Relaxed surfaces of YMnGe (P4/nmm)

Miller indices refer to the conventional cell with roughly a = 4.0 Å, c = 7.2 Å. A slab's termination, or an adsorbate's site, needn't be the most stable one. Unless it was free, the lattice is the bulk crystal's, which may come from another functional.

A (001) slab with NH added as an adsorbate (Ge16HMn16NY16), relaxed in r2SCAN with the first 24 atoms held:
50
Lattice="8.1499 0 0 0 8.1499 0 0 0 27.5739" pbc="T T F"
Y 1.019 1.019 6.571
Y 5.094 1.019 6.571
Y 1.019 5.094 6.571
Y 5.094 5.094 6.571
Ge 3.056 3.056 7.27
Ge 7.131 3.056 7.27
Ge 3.056 7.131 7.27
Ge 7.131 7.131 7.27
Mn 3.056 1.019 8.923
Mn 7.131 1.019 8.923
Mn 1.019 3.056 8.923
Mn 5.094 3.056 8.923
Mn 3.056 5.094 8.923
Mn 7.131 5.094 8.923
Mn 1.019 7.131 8.923
Mn 5.094 7.131 8.923
Ge 1.019 1.019 10.564
Ge 5.094 1.019 10.564
Ge 1.019 5.094 10.564
Ge 5.094 5.094 10.564
Y 3.056 3.056 11.407
Y 7.131 3.056 11.407
Y 3.056 7.131 11.407
Y 7.131 7.131 11.407
Y 1.026 5.094 13.646
Y 5.088 5.094 13.647
Y 1.032 1.019 13.669
Y 5.08 1.019 13.669
Ge 3.056 3.071 14.508
Ge 7.132 3.08 14.492
Ge 3.056 7.116 14.508
Ge 7.132 7.108 14.492
Mn 7.136 1.019 16.033
Mn 3.052 1.019 16.138
Mn 1.039 3.105 16.158
Mn 5.077 3.108 16.15
Mn 3.057 5.094 16.243
Mn 7.14 5.094 16.178
Mn 1.039 7.083 16.158
Mn 5.077 7.079 16.15
Ge 0.93 1.019 17.649
Ge 5.183 1.019 17.632
Ge 1.048 5.094 17.901
Ge 5.078 5.094 17.885
Y 7.131 3.036 18.478
Y 7.131 7.152 18.478
Y 3.069 2.742 18.803
Y 3.069 7.446 18.803
N 3.045 1.019 20.139
H 2.386 1.019 20.923

A (001) slab with NH added as an adsorbate (Ge16HMn16NY16), relaxed in r2SCAN with the first 24 atoms held:
50
Lattice="8.1499 0 0 0 8.1499 0 0 0 27.5739" pbc="T T F"
Y 1.019 1.019 6.571
Y 5.094 1.019 6.571
Y 1.019 5.094 6.571
Y 5.094 5.094 6.571
Ge 3.056 3.056 7.27
Ge 7.131 3.056 7.27
Ge 3.056 7.131 7.27
Ge 7.131 7.131 7.27
Mn 3.056 1.019 8.923
Mn 7.131 1.019 8.923
Mn 1.019 3.056 8.923
Mn 5.094 3.056 8.923
Mn 3.056 5.094 8.923
Mn 7.131 5.094 8.923
Mn 1.019 7.131 8.923
Mn 5.094 7.131 8.923
Ge 1.019 1.019 10.564
Ge 5.094 1.019 10.564
Ge 1.019 5.094 10.564
Ge 5.094 5.094 10.564
Y 3.056 3.056 11.407
Y 7.131 3.056 11.407
Y 3.056 7.131 11.407
Y 7.131 7.131 11.407
Y 1.026 1.019 13.645
Y 5.086 1.019 13.645
Y 1.034 5.094 13.672
Y 5.078 5.094 13.672
Ge 3.056 3.041 14.51
Ge 7.131 3.031 14.489
Ge 3.056 7.147 14.51
Ge 7.131 7.156 14.489
Mn 7.131 5.094 16.023
Mn 3.056 5.094 16.147
Mn 3.056 1.019 16.246
Mn 7.131 1.019 16.179
Mn 1.036 3.003 16.153
Mn 5.076 3.003 16.153
Mn 1.036 7.185 16.153
Mn 5.076 7.185 16.153
Ge 0.922 5.094 17.628
Ge 5.19 5.094 17.628
Ge 1.043 1.019 17.899
Ge 5.07 1.019 17.899
Y 7.131 3.077 18.478
Y 7.131 7.11 18.478
Y 3.056 3.38 18.803
Y 3.056 6.807 18.803
N 3.056 5.094 20.152
H 3.056 5.095 21.171

A (001) slab with NH2 added as an adsorbate (Ge16H2Mn16NY16, net moment 0.5 μB), relaxed in r2SCAN with the first 24 atoms held:
51
Lattice="8.1499 0 0 0 8.1499 0 0 0 27.5739" pbc="T T F"
Y 1.019 1.019 6.571
Y 5.094 1.019 6.571
Y 1.019 5.094 6.571
Y 5.094 5.094 6.571
Ge 3.056 3.056 7.27
Ge 7.131 3.056 7.27
Ge 3.056 7.131 7.27
Ge 7.131 7.131 7.27
Mn 3.056 1.019 8.923
Mn 7.131 1.019 8.923
Mn 1.019 3.056 8.923
Mn 5.094 3.056 8.923
Mn 3.056 5.094 8.923
Mn 7.131 5.094 8.923
Mn 1.019 7.131 8.923
Mn 5.094 7.131 8.923
Ge 1.019 1.019 10.564
Ge 5.094 1.019 10.564
Ge 1.019 5.094 10.564
Ge 5.094 5.094 10.564
Y 3.056 3.056 11.407
Y 7.131 3.056 11.407
Y 3.056 7.131 11.407
Y 7.131 7.131 11.407
Y 1.019 1.014 13.663
Y 5.094 1.017 13.657
Y 1.019 5.099 13.663
Y 5.094 5.096 13.657
Ge 3.068 3.056 14.496
Ge 7.12 3.056 14.496
Ge 3.063 7.131 14.503
Ge 7.125 7.131 14.503
Mn 3.084 1.003 16.144
Mn 7.104 1.003 16.144
Mn 1.019 3.056 16.082
Mn 3.084 5.109 16.144
Mn 7.104 5.11 16.144
Mn 1.019 7.131 16.14
Mn 5.094 3.056 16.165
Mn 5.094 7.131 16.199
Ge 1.019 1.097 17.693
Ge 1.019 5.015 17.693
Ge 5.094 0.984 17.856
Ge 5.094 5.129 17.856
Y 3.045 3.056 18.48
Y 7.143 3.056 18.481
Y 2.834 7.131 18.672
Y 7.354 7.131 18.673
N 1.022 7.134 20.259
H 1.021 6.318 20.87
H 1.021 7.952 20.867
